Relaxed surfaces of AgCu3P8 (P1)

Miller indices refer to the conventional cell with roughly a = 5.9 Å, b = 4.9 Å, c = 7.6 Å, alpha = 90.0°, beta = 113.0°, gamma = 90.0°. A slab's termination, or an adsorbate's site, needn't be the most stable one. Unless it was free, the lattice is the bulk crystal's, which may come from another functional.

A (100) slab (2 Ag, 6 Cu and 16 P atoms), relaxed in r2SCAN with the first 12 atoms held:
24
Lattice="4.8781 0 0 0.0911 7.5919 0 0 0 23.7682" pbc="T T F"
P 4.28 1.62 9.602
P 2.945 5.342 9.65
P 0.955 2.919 10.486
P 1.242 6.492 10.455
Ag 2.482 0.85 11.13
Cu 4.607 4.805 11.08
Cu 0.427 6.693 12.638
Cu 2.448 2.815 12.802
P 3.646 4.721 13.203
P 3.946 0.965 13.272
P 0.709 2.206 14.082
P 2.069 6.025 14.057
Cu 2.316 0.481 7.577
Cu 4.813 4.277 7.56
P 3.408 2.474 7.754
P 3.77 6.281 7.794
P 1.815 3.722 8.629
P 0.531 7.491 8.633
P 4.552 3.917 15.04
P 3.077 0.07 15.084
P 1.433 1.236 15.943
P 1.208 5.183 15.912
Cu 0.116 7.102 16.15
Ag 2.691 3.272 16.434
